Relaxed structures: amorphous SiO2/HfO2 with an oxide layer of 75% Bi and 25% Sn

Each slab has the added oxide between SiO2 below and HfO2 above. Learned potentials melted, quenched and relaxed it. DFT then relaxed only its middle, for up to 12 steps.

A slab (Bi6Hf24O109Si24Sn2), relaxed in r2SCAN:
165
Lattice="10.5 0 0 0 10.5 0 0 0 30" pbc="T T F"
O 6.755 5.609 5.48
O 3.919 6.022 5.471
O 9.316 6.219 5.488
O 10.026 8.776 5.487
O 8.464 3.611 5.655
O 1.366 6.71 5.653
O 8.96 0.891 5.869
Si 8.218 5.173 6.054
Si 10.4 7.28 6.055
O 2.693 2.35 6.167
O 5.055 3.831 6.221
Si 5.292 5.45 6.154
O 0.951 0.298 6.335
Si 9.948 10.167 6.337
Si 2.692 6.386 6.505
Si 8.991 2.382 6.574
Si 4.161 2.634 6.839
O 0.071 2.704 6.846
O 4.995 1.237 6.862
Si 1.38 1.749 6.933
O 3.12 7.67 7.399
O 5.401 6.365 7.521
O 5.299 9.043 7.473
O 2.547 5.173 7.598
O 8.339 5.241 7.673
O 10.437 7.407 7.686
O 9.418 9.768 7.835
O 8.08 2.36 7.928
Si 5.199 0.071 7.988
Si 4.609 7.704 8.056
O 3.86 3.095 8.361
O 1.715 1.569 8.496
O 6.625 0.3 8.696
Si 9.597 8.398 8.685
Si 3.162 4.442 8.926
O 3.906 0.121 8.966
O 8.208 7.57 8.954
Si 8.342 5.941 9.114
Si 7.51 1.525 9.163
Si 2.707 0.969 9.684
O 9.761 5.339 9.737
O 4.585 7.725 9.665
O 1.764 4.218 9.758
O 4.281 5.151 9.804
O 8.788 0.986 9.984
O 10.29 8.791 10.096
O 6.567 2.313 10.228
O 7.229 5.635 10.235
Si 0.334 4.413 10.508
O 1.864 10.348 10.497
Si 4.316 6.508 10.692
O 3.23 2.045 10.813
O 10.264 2.944 10.945
Si 0.609 9.658 11.201
Si 9.37 1.662 11.325
O 2.845 6.611 11.342
O 7.564 7.957 11.599
Si 7.034 6.425 11.675
Si 6.495 1.773 11.775
O 10.227 0.385 11.927
O 0.701 5.142 11.916
O 5.405 6.443 11.861
O 6.288 0.192 12.047
O 8.088 2.064 12.281
Si 3.59 2.612 12.334
Si 2.2 5.534 12.365
O 1.016 8.636 12.382
O 5.264 2.601 12.47
O 3.146 4.223 12.522
O 7.731 5.595 12.853
Bi 7.747 9.453 13.007
O 2.864 1.785 13.47
O 1.966 6.438 13.725
Si 1.053 7.847 13.801
O 10.026 7.442 14.258
O 6.918 7.963 14.401
Bi 8.323 6.203 14.824
Bi 1.176 1.538 14.935
O 1.504 8.755 15.03
O 7.78 1.149 15.178
Bi 6.748 2.915 15.203
O 4.948 2.145 15.827
O 1.81 3.55 15.816
Bi 2.848 5.304 16.042
O 4.812 9.5 16.012
Hf 6.439 8.381 16.339
O 10.04 10.234 16.311
O 10.197 2.457 16.364
O 8.598 7.714 16.394
Hf 10.459 8.353 16.43
O 1.207 6.536 16.703
Hf 4.234 0.665 16.795
O 2.274 1.145 16.751
O 6.236 6.485 16.912
Hf 8.757 1.099 17.012
O 7.42 2.911 17.211
O 7.352 9.854 17.306
Hf 1.172 2.792 17.84
O 2.492 4.701 18.064
O 0.067 8.027 18.51
O 5.162 0.835 18.578
O 10.357 1.432 18.605
O 0.087 4.428 18.698
O 5.316 4.512 18.697
Hf 1.089 6.24 18.733
O 5.308 8.278 18.684
Sn 6.391 6.35 18.924
O 7.802 1.131 18.956
Hf 6.776 3.026 19.146
O 2.784 2.365 19.345
O 7.766 4.91 19.327
Hf 6.78 9.781 19.267
O 7.758 7.816 19.402
O 2.673 6.849 19.746
Bi 3.681 4.371 20.038
O 2.97 9.845 20.019
Sn 3.985 1.007 20.295
Hf 4.027 8.199 20.305
Hf 9.54 8.316 20.318
Hf 9.432 1.126 20.359
Hf 9.447 4.4 20.389
O 8.152 2.842 20.623
O 10.396 6.342 20.628
O 8.247 9.894 20.615
O 5.271 2.657 20.665
O 5.38 6.488 20.716
O 0.176 9.908 20.819
O 5.431 9.913 20.838
O 0.17 2.844 20.877
O 4.212 1.111 22.454
O 9.462 1.116 22.452
O 4.216 4.612 22.454
O 9.465 4.617 22.453
O 4.218 8.117 22.457
O 9.469 8.109 22.455
O 1.487 1.111 22.648
O 1.491 4.612 22.65
O 6.741 4.613 22.648
O 1.496 8.111 22.648
O 6.737 1.112 22.651
O 6.743 8.11 22.65
Hf 0.373 2.862 22.935
Hf 5.623 2.862 22.938
Hf 0.375 6.362 22.939
Hf 5.627 6.361 22.939
Hf 0.376 9.86 22.935
Hf 5.624 9.86 22.939
Hf 2.958 1.11 24.037
Hf 8.208 1.112 24.036
Hf 2.958 4.609 24.038
Hf 8.21 4.612 24.038
Hf 2.962 8.11 24.04
Hf 8.212 8.11 24.038
O 4.25 2.861 24.407
O 9.5 2.864 24.404
O 4.253 6.359 24.408
O 9.504 6.361 24.41
O 4.253 9.862 24.412
O 9.502 9.864 24.403
O 1.809 2.859 24.464
O 7.06 2.863 24.465
O 1.812 6.362 24.468
O 7.063 6.361 24.467
O 1.811 9.859 24.464
O 7.062 9.86 24.465

A slab (Bi6Hf24O109Si24Sn2), relaxed in r2SCAN:
165
Lattice="10.5 0 0 0 10.5 0 0 0 30" pbc="T T F"
O 10.09 9.16 5.406
O 9.346 1.275 5.49
O 10.116 6.56 5.475
O 9.196 4.045 5.622
O 2.081 8.043 5.715
Si 0.441 7.893 5.987
O 7.469 5.895 6.156
Si 9.2 10.285 6.182
Si 9.087 5.543 6.267
O 4.703 9.292 6.306
O 7.614 9.796 6.278
Si 9.341 2.633 6.411
O 5.853 1.203 6.472
O 4.55 5.86 6.462
Si 3.198 8.731 6.787
Si 6.062 10.117 6.817
O 5.995 3.833 6.933
Si 6.083 5.442 6.929
O 0.166 2.857 7.313
Si 6.465 2.39 7.415
O 8.076 2.392 7.39
O 2.293 9.936 7.382
O 0.282 7.858 7.629
O 10.027 10.475 7.587
O 1.754 5.787 7.73
Si 3.392 6.002 7.664
O 9.614 5.577 7.843
O 3.493 7.612 7.94
Si 1.002 10.329 8.281
O 6.267 6.156 8.372
Si 0.398 6.431 8.439
O 6.15 9.936 8.434
O 3.85 4.76 8.633
O 1.461 1.271 8.863
O 6.029 2.026 8.933
Si 0.568 2.601 8.855
O 1.527 3.746 9.43
Si 6.365 0.577 9.612
O 0.868 9.405 9.615
O 9.803 2.459 9.826
Si 3.036 4.066 9.906
Si 6.058 6.52 9.932
O 0.519 6.473 10.02
O 7.869 0.712 10.222
O 6.102 7.928 10.518
O 3.661 2.714 10.579
O 2.908 0.039 10.713
Si 8.648 1.998 10.848
O 5.762 5.195 10.779
O 5.351 0.566 10.852
Si 1.784 9.42 10.943
O 2.797 5.299 10.961
O 2.43 7.912 11.141
Si 3.91 1.196 11.222
O 7.76 3.284 11.206
Si 1.69 6.47 11.155
O 9.34 1.521 12.271
O 0.965 9.702 12.278
Bi 6.733 4.529 12.515
O 0.913 6.229 12.549
O 7.867 6.343 12.497
O 3.843 1.213 12.823
O 0.179 3.755 13.098
O 8.603 8.955 13.065
Si 9.97 2.359 13.526
Si 7.817 7.615 13.478
Si 0.914 5.08 13.674
Hf 10.228 9.808 13.789
O 2.457 4.675 13.95
O 0.584 1.278 14.033
O 6.318 7.949 14.091
Bi 4.131 8.719 14.067
Bi 2.78 1.91 14.519
O 4.878 3.732 14.49
O 0.443 8.18 14.61
O 8.889 2.589 14.694
Si 3.816 4.895 14.835
O 4.243 6.473 14.779
O 8.494 7.103 14.94
O 0.22 5.619 15.039
O 2.973 10.414 15.206
Si 10.077 7.07 15.417
O 9.532 10.299 15.778
Hf 6.121 7.117 16.052
O 4.659 8.73 16.061
O 6.396 5.226 16.157
O 3.467 4.558 16.397
Bi 9.477 1.865 16.633
O 1.151 2.525 16.553
O 4.227 2 16.767
Sn 5.565 3.583 16.862
O 10.143 7.456 16.986
O 7.293 8.253 17.167
Hf 3.533 10.393 17.21
Bi 2.852 6.784 17.403
Sn 9.19 9.164 17.483
O 7.318 3.012 17.712
Hf 2.484 3.169 17.841
O 2.42 8.894 17.879
O 8.045 0.196 18.111
O 1.598 5.042 18.146
O 5.049 6.927 18.071
O 2.535 1.132 18.52
O 0.296 10.057 18.494
O 5.038 10.085 18.493
O 4.609 4.043 18.63
O 8.196 5.425 18.819
Hf 6.313 8.53 18.964
O 8.387 8.517 19.427
Hf 8.08 3.525 19.55
O 2.655 6.959 19.587
O 9.582 1.932 19.717
O 1.499 3.052 19.697
Hf 1.373 8.647 19.685
Hf 1.037 1.118 20.013
Hf 4.93 5.555 20.017
O 0.078 7.069 20.033
Hf 8.397 0.262 20.084
Bi 5.049 1.157 20.121
Hf 1.276 5.242 20.101
O 7.027 1.872 20.208
Hf 8.583 6.58 20.278
O 6.389 7.071 20.31
O 6.515 4.453 20.648
O 6.466 9.918 20.611
O 2.567 9.954 20.596
O 9.81 4.64 20.656
O 3.171 4.743 20.741
O 10.211 9.985 20.779
O 4.783 0.647 22.312
O 1.272 0.652 22.308
O 8.283 0.651 22.31
O 1.267 5.899 22.305
O 4.782 5.896 22.307
O 8.271 5.902 22.308
O 1.272 3.376 22.499
O 4.775 3.37 22.497
O 8.273 3.375 22.501
O 1.277 8.626 22.495
O 4.78 8.623 22.5
O 8.278 8.624 22.505
Hf 3.024 4.489 22.786
Hf 6.524 4.493 22.791
Hf 10.021 4.494 22.789
Hf 3.028 9.742 22.792
Hf 6.531 9.742 22.794
Hf 10.028 9.746 22.792
Hf 1.273 1.909 23.89
Hf 4.776 1.909 23.892
Hf 8.275 1.908 23.891
Hf 1.274 7.159 23.885
Hf 4.777 7.156 23.889
Hf 8.277 7.156 23.893
O 3.025 0.617 24.259
O 6.532 0.618 24.263
O 10.028 0.618 24.266
O 3.024 3.058 24.317
O 6.521 3.059 24.32
O 10.023 3.06 24.318
O 3.025 5.867 24.251
O 6.526 5.867 24.265
O 10.022 5.868 24.261
O 3.025 8.306 24.317
O 6.525 8.308 24.322
O 10.031 8.309 24.318

A slab (Bi6Hf24O109Si24Sn2), relaxed in r2SCAN:
165
Lattice="10.5 0 0 0 10.5 0 0 0 29" pbc="T T F"
O 8.869 8.301 5.006
O 10.175 5.834 5.127
O 0.759 0.532 5.263
O 0.396 3.266 5.309
O 6.502 7.397 5.253
O 6.655 10.052 5.256
O 6.299 2.237 5.392
O 8.28 4 5.407
O 0.887 8.255 5.568
Si 10.03 7.358 5.694
Si 7.415 8.677 5.65
Si 9.808 4.388 5.801
O 5.803 4.938 5.805
Si 6.811 3.659 5.999
Si 0.844 1.93 6.114
Si 6.358 0.833 6.237
Si 0.954 9.727 6.249
Si 6.037 6.415 6.448
O 2.39 1.992 6.677
O 2.43 9.941 6.917
O 4.859 0.7 6.953
O 7.738 0.859 7.136
O 4.779 7.23 7.09
O 10.222 1.77 7.313
O 9.678 7.114 7.257
O 7.6 8.695 7.292
O 10.159 9.803 7.271
Si 3.263 0.778 7.387
O 9.866 4.404 7.416
O 6.827 3.411 7.595
O 7.197 6.24 7.607
Si 9.21 0.554 7.783
Si 8.287 7.394 8.025
O 2.878 5.903 8.157
O 4.265 3.652 8.414
Si 3.914 7.117 8.433
Si 5.785 3.179 8.805
O 1.54 3.768 8.854
Si -0.001 4.33 8.904
O 3.171 1.073 8.999
Si 2.981 4.49 8.958
O 3.03 8.362 9.01
O 5.921 1.616 9.233
O 9.035 0.461 9.359
O 0.094 5.793 9.56
O 5.012 6.719 9.566
O 8.691 7.57 9.574
O 9.575 3.495 9.947
O 6.012 9.368 9.948
O 6.072 4.104 10.099
Si 5.927 0.43 10.341
Si 10.036 7.051 10.375
O 3.406 4.735 10.528
O 0.826 8.001 10.525
Si 2.325 8.586 10.483
Si 3.075 0.884 10.619
O 2.053 10.159 10.803
Si 8.787 0.502 10.929
Si 4.908 4.605 11.112
Sn 5.332 7.847 11.146
O 4.558 0.542 11.194
O 7.199 0.802 11.305
Si 9.525 3.264 11.574
O 3.399 8.059 11.58
O 9.043 9.585 11.627
O 9.625 1.632 11.701
O 2.657 2.078 11.651
O 9.493 6.68 11.849
O 5.51 5.848 11.989
O 4.869 3.401 12.263
O 8.149 3.74 12.284
O 0.278 3.915 12.329
O 6.466 8.189 12.704
Si 3.533 2.671 12.928
Bi 7.832 9.547 13.315
Si 9.716 6.91 13.429
Bi 6.739 4.659 13.521
O 2.787 3.81 13.771
O 9.571 8.448 13.936
O 4.016 1.533 13.995
O 0.517 6.253 14.06
O 8.309 6.265 14.098
Bi 0.749 4.118 14.334
Bi 0.818 10.444 14.809
O 10.302 1.767 14.931
O 6.208 2.548 15.763
O 6.481 5.344 15.834
Hf 4.583 1.261 15.893
Bi 8.325 1.296 15.897
O 9.388 4.595 16.101
Sn 8.25 6.198 16.148
O 2.662 0.121 16.151
O 9.813 9.969 16.209
O 5.865 10.234 16.156
O 4.24 2.881 17.3
Hf 6.137 3.947 17.306
O 8.488 7.703 17.404
O 8.213 2.65 17.587
O 0.816 3.059 17.826
Bi 2.628 4.42 17.804
O 0.602 5.718 17.898
O 7.89 0.063 18.019
O 4.387 0.558 18.012
O 4.738 5.396 17.984
O 0.788 0.432 18.095
Hf 9.69 4.224 18.125
O 7.775 5.232 18.085
Hf 5.934 9.712 18.134
Hf 2.582 9.91 18.059
Hf 9.761 9.511 18.23
O 1.181 8.448 18.265
O 4.074 8.502 18.352
O 6.178 2.885 19.202
O 6.379 8.047 19.158
Hf 7.927 1.646 19.443
Hf 4.632 6.782 19.398
Hf 7.925 6.776 19.438
Hf 0.866 1.847 19.478
Hf 4.411 1.935 19.488
Hf 0.746 6.881 19.461
O 2.719 3.065 19.563
O 9.574 2.871 19.729
O 9.544 8.097 19.685
O 2.672 6.033 19.79
O 9.609 0.349 19.923
O 2.662 0.442 19.892
O 6.117 0.388 19.898
O 9.65 5.545 19.938
O 6.218 5.722 20.078
O 0.903 1.582 21.584
O 4.407 1.577 21.584
O 7.911 1.581 21.588
O 0.907 6.833 21.596
O 4.409 6.828 21.593
O 7.914 6.83 21.592
O 0.91 4.306 21.792
O 4.406 4.301 21.782
O 7.911 4.304 21.787
O 0.911 9.553 21.784
O 4.412 9.551 21.778
O 7.915 9.553 21.782
Hf 2.661 0.168 22.064
Hf 6.163 0.168 22.067
Hf 9.662 0.172 22.07
Hf 2.659 5.42 22.08
Hf 6.159 5.419 22.073
Hf 9.661 5.422 22.081
Hf 0.908 2.83 23.174
Hf 4.407 2.83 23.169
Hf 7.909 2.833 23.174
Hf 0.911 8.086 23.179
Hf 4.412 8.084 23.174
Hf 7.913 8.084 23.175
O 2.657 1.537 23.535
O 6.158 1.537 23.54
O 9.659 1.54 23.545
O 6.164 6.788 23.545
O 2.66 3.979 23.607
O 6.155 3.979 23.597
O 9.658 3.981 23.606
O 2.661 6.791 23.55
O 9.66 6.792 23.554
O 2.664 9.233 23.597
O 6.162 9.231 23.596
O 9.662 9.236 23.602

A slab (Bi6Hf24O109Si24Sn2), relaxed in r2SCAN:
165
Lattice="10.5 0 0 0 10.5 0 0 0 29" pbc="T T F"
O 4.819 0.511 5.024
O 2.461 5.691 5.188
O 5.513 8.206 5.176
O 7.657 6.452 5.329
O 1.726 8.403 5.291
O 7.354 10.024 5.292
O 10.147 10.12 5.264
O 2.208 0.648 5.352
O 3.628 3.132 5.378
O 5.112 5.533 5.364
O 10.402 6.494 5.558
Si 5.764 9.775 5.619
Si 3.611 1.467 5.701
Si 3.704 4.766 5.79
Si 6.106 6.777 5.768
Si 1.471 6.856 5.825
Si 1.202 9.896 5.771
Si 8.765 9.824 6.109
Si 8.962 6.721 6.3
O 8.879 8.307 6.705
O 5.441 9.821 7.226
O 8.666 0.412 7.298
O 3.866 1.414 7.301
O 8.414 3.063 7.446
O 3.632 4.993 7.411
O 1.766 6.825 7.434
O 6.324 6.992 7.373
O 1.096 9.805 7.375
O 8.94 5.704 7.579
Si 5.03 0.634 8.118
Si 7.987 1.631 8.095
O 6.371 1.542 8.168
Si 3.048 6.274 8.256
Si 8.961 4.293 8.376
O 4.09 7.516 8.454
O 0.04 3.918 8.737
Si 5.677 7.238 8.815
Si 1.036 10.265 8.931
O 0.761 1.362 8.999
O 2.476 9.815 9.461
O 8.54 1.538 9.582
O 6.689 8.251 9.582
O 4.661 0.529 9.671
O 2.541 5.907 9.735
Si 0.584 2.77 9.771
O 8.174 4.124 9.825
O 5.578 5.886 9.753
O 0.007 9.534 9.967
O 2.003 3.101 10.42
Si 3.537 10.29 10.572
Si 8.491 2.731 10.675
Si 7.418 8.521 11.032
O 10.074 2.782 11.085
O 4.287 8.939 11.063
Si 5.165 5.305 11.189
Si 2.305 6.452 11.217
O 8.935 7.917 11.171
O 4.111 4.097 11.252
O 1.238 7.623 11.337
Si 10.405 8.668 11.352
O 7.455 10.092 11.36
O 2.876 0.52 11.805
O 7.501 2.218 11.813
Si 2.603 3.742 11.767
O 4.008 6.611 11.824
O 1.86 5.19 12.098
O 6.401 7.786 12.101
O 6.335 4.914 12.158
Si 4.824 8.072 12.279
Si 7.261 0.741 12.527
O 0.01 9.368 12.791
O 5.679 0.747 12.922
O 2.556 2.954 13.136
Bi 1.481 1.075 13.374
O 8.246 0.496 13.749
O 4.41 8.574 13.727
Bi 5.571 3.776 13.845
O 7.443 3.146 14.34
Bi 10.219 6.318 14.372
Sn 4.693 10.44 14.425
O 5.572 5.791 14.534
O 8.322 7.166 14.6
O 2.878 0.451 14.743
Bi 9.416 9.619 14.971
O 0.184 0.71 15.549
O 9.818 4.605 15.503
O 0.469 7.702 15.736
Bi 3.666 6.268 15.82
Sn 6.914 6.584 15.825
O 5.758 0.646 15.852
Hf 8.356 3.356 16.018
O 5.289 7.761 16.288
O 4.281 4.408 16.543
O 7.135 4.761 16.64
O 9.669 2.526 17.39
O 9.76 9.531 17.525
Hf 0.498 0.801 17.58
O 7.173 2.53 17.643
O 2.366 6.534 17.638
O 7.536 7.051 17.666
Hf 5.991 0.792 17.826
O 1.833 2.315 17.758
Bi 0.624 4.374 17.753
O 9.997 6.226 17.83
O 7.164 9.648 17.848
O 1.798 9.668 17.757
Hf 0.558 7.93 17.904
Hf 5.615 4.13 18.137
O 5.124 6.14 18.296
O 4.617 9.916 18.302
O 4.678 2.23 18.395
Hf 5.782 8.097 18.372
O 9.722 0.893 19.324
Hf 8.489 2.586 19.318
O 9.577 4.299 19.34
Hf 8.539 6.225 19.274
Hf 8.554 9.65 19.317
Hf 2.983 2.692 19.36
Hf 3.365 6.145 19.409
Hf 2.979 9.523 19.385
O 9.659 7.961 19.545
O 4.265 4.313 19.648
O 1.816 4.439 19.706
O 7.086 4.394 19.672
O 7.1 0.927 19.765
O 1.766 7.865 19.751
O 4.289 7.936 19.76
O 2.141 0.854 19.864
O 7.125 7.935 19.897
O 3.007 2.642 21.458
O 8.259 2.643 21.476
O 3.002 6.141 21.457
O 8.255 6.146 21.475
O 3.008 9.655 21.459
O 8.263 9.652 21.476
O 0.477 2.642 21.662
O 5.733 2.645 21.668
O 0.474 6.141 21.658
O 5.729 6.146 21.661
O 0.48 9.644 21.663
O 5.734 9.647 21.667
Hf 1.595 0.894 21.944
Hf 1.591 4.392 21.941
Hf 1.589 7.893 21.94
Hf 6.849 0.896 21.961
Hf 6.845 4.395 21.958
Hf 6.844 7.896 21.959
Hf 4.254 2.644 23.048
Hf 4.253 6.144 23.046
Hf 4.257 9.647 23.047
Hf 9.511 2.64 23.058
Hf 9.509 6.14 23.057
Hf 9.513 9.643 23.059
O 2.963 0.899 23.419
O 8.217 0.895 23.437
O 2.96 4.396 23.415
O 8.213 4.394 23.432
O 2.96 7.896 23.409
O 8.214 7.895 23.432
O 0.161 0.891 23.479
O 5.403 0.894 23.48
O 0.156 4.391 23.476
O 5.399 4.397 23.476
O 0.156 7.889 23.474
O 5.399 7.895 23.477

A slab (Bi6Hf24O109Si24Sn2), relaxed in r2SCAN:
165
Lattice="10.5 0 0 0 10.5 0 0 0 29" pbc="T T F"
O 3.032 5.545 5.139
O 3.666 2.724 5.215
O 1.016 7.548 5.173
O 8.821 7.913 5.44
O 10.329 9.98 5.364
O 4.324 0.111 5.6
O 6.169 8.656 5.564
O 1.853 0.997 5.747
O 6.963 6.157 5.804
Si 2.386 6.914 5.821
O 3.54 8.05 5.801
Si 10.304 8.427 5.842
O 9.912 2.078 5.86
Si 3.625 4.202 5.905
Si 3.38 1.358 6.067
Si 7.364 7.682 6.107
Si 4.714 9.126 6.145
Si 0.332 0.782 6.182
O 7.902 3.769 6.292
O 5.187 4.408 6.272
O 10.488 4.592 6.584
Si 6.7 4.818 6.649
Si 9.413 3.357 6.727
O 2.556 3.998 7.128
O 1.871 6.428 7.304
Si 1.29 4.928 7.54
O 10.494 8.426 7.472
O 3.558 1.579 7.674
O 7.48 7.823 7.707
O 4.841 9.188 7.746
O 0.295 0.471 7.786
O 9.469 2.91 8.288
O 6.757 5.049 8.261
Si 10.331 9.633 8.561
O 4.723 3.605 8.888
Si 7.62 8.776 9.001
O 6.676 10.084 9.006
Si 3.909 2.211 9.107
O 0.794 4.633 9.056
Si 5.106 9.895 9.177
O 8.949 9.596 9.259
Si 5.619 4.842 9.415
Si 10.127 3.599 9.611
O 4.614 6.121 9.583
O 4.57 0.812 9.711
O 0.932 9.433 9.729
O 2.759 2.565 10.141
O 7.344 7.934 10.345
O 9.007 4.426 10.412
O 4.898 8.739 10.412
O 0.246 2.476 10.585
O 6.36 4.495 10.795
Sn 3.782 7.002 11.134
Si 1.684 2.223 11.327
Si 1.301 9.577 11.295
Si 6.339 8.647 11.417
Si 7.815 4.311 11.508
O 2.474 8.449 11.535
O 1.831 0.595 11.604
O 6.486 10.102 11.927
O 7.808 2.799 12.107
O 0.062 9.256 12.274
O 8.012 5.607 12.468
O 3.399 5.702 12.467
O 6.003 7.418 12.452
O 1.909 3.15 12.597
Bi 4.83 0.993 12.733
O 8.34 8.257 13.197
O 8.883 0.534 13.271
Si 7.421 6.884 13.299
Si 9.438 9.489 13.45
Si 7.861 1.837 13.468
O 6.43 1.339 13.974
Hf 2.933 4.45 14.096
O 3.942 2.462 14.196
O 4.247 10.146 14.166
Bi 3.304 8.295 14.348
O 8.35 2.864 14.591
O 1.337 5.483 14.711
Bi 10.433 2.911 14.828
O 7.17 6.411 14.773
O 10.098 9.274 14.91
O 1.89 0.773 14.968
O 4.444 5.214 15.105
Si 3.069 1.817 15.412
O 5.037 7.989 15.43
O 2.27 3.2 15.844
O 2.258 8.649 16.089
Bi 10.438 6.2 16.158
O 9.921 1.39 16.284
Hf 5.752 6.203 16.257
Sn 0.772 10.234 16.262
O 9.847 4.154 16.499
Bi 5.965 9.612 16.478
O 3.892 1.449 16.761
Bi 6.223 2.832 17.181
O 6.883 7.846 17.209
O 6.877 4.922 17.44
O 1.304 6.37 17.747
O 4.325 6.592 17.739
O 1.243 1.151 17.903
O 0.782 9.099 17.94
O 4.367 9.325 17.901
Hf 10.052 2.572 18.021
O 4.509 3.854 18.015
O 7.994 10.028 18.054
Hf 2.87 2.668 18.224
Hf 2.754 7.91 18.154
O 1.166 3.715 18.253
O 8.023 2.706 18.484
O 9.023 6.539 18.74
O 5.912 1.29 18.875
Hf 7.804 8.09 19.003
Hf 7.878 4.948 19.352
Hf 4.499 0 19.538
Hf 1.189 5.278 19.509
Hf 4.646 5.431 19.461
Hf 0.787 10.354 19.518
Hf 7.815 0.701 19.56
O 9.81 1.302 19.608
O 6.486 6.581 19.619
O 3.084 1.364 19.655
O 2.797 6.605 19.748
O 9.786 4.191 19.885
O 2.661 9.262 19.865
O 2.843 4.099 19.955
O 6.163 4.059 20.043
O 9.605 9.199 20.021
O 6.376 9.451 20.018
O 0.987 5.241 21.62
O 4.496 5.24 21.616
O 7.992 5.24 21.62
O 0.991 10.493 21.62
O 4.498 10.495 21.615
O 8.001 10.489 21.624
O 0.991 2.716 21.808
O 4.494 2.719 21.809
O 7.991 2.712 21.809
O 0.995 7.968 21.811
O 4.499 7.97 21.8
O 8.001 7.965 21.811
Hf 2.742 3.837 22.102
Hf 6.245 3.837 22.103
Hf 9.74 3.835 22.102
Hf 2.748 9.088 22.098
Hf 6.252 9.088 22.098
Hf 9.748 9.088 22.109
Hf 0.993 1.252 23.201
Hf 4.495 1.253 23.198
Hf 7.993 1.251 23.204
Hf 0.992 6.502 23.2
Hf 4.495 6.505 23.193
Hf 7.994 6.5 23.202
O 2.743 2.405 23.629
O 6.243 2.405 23.633
O 9.742 2.404 23.629
O 2.743 5.216 23.566
O 6.245 5.215 23.572
O 9.742 5.211 23.572
O 2.748 7.655 23.623
O 6.243 7.656 23.623
O 9.745 7.653 23.636
O 2.749 10.464 23.565
O 6.246 10.464 23.567
O 9.748 10.463 23.581
